Relaxed structures: Cs2Zn3N2Te

In Cs2Zn3N2Te, every Cs atom was replaced by K, Rb or Tl. Each began in the structure of Cs2Zn3N2Te, and the atoms and the lattice relaxed within its symmetry.

Tl2Zn3N2Te (P6/mmm), held on the lattice of Cs2Zn3N2Te, relaxed in LDA (VASP):
{"group": "P6/mmm", "cell": {"a": 6.25, "c": 6.564}, "sites": [["N", "2c", "1/3", "2/3", 0], ["Te", "1b", 0, 0, 0.5], ["Tl", "2d", "1/3", "2/3", 0.5], ["Zn", "3f", 0, 0.5, 0]]}
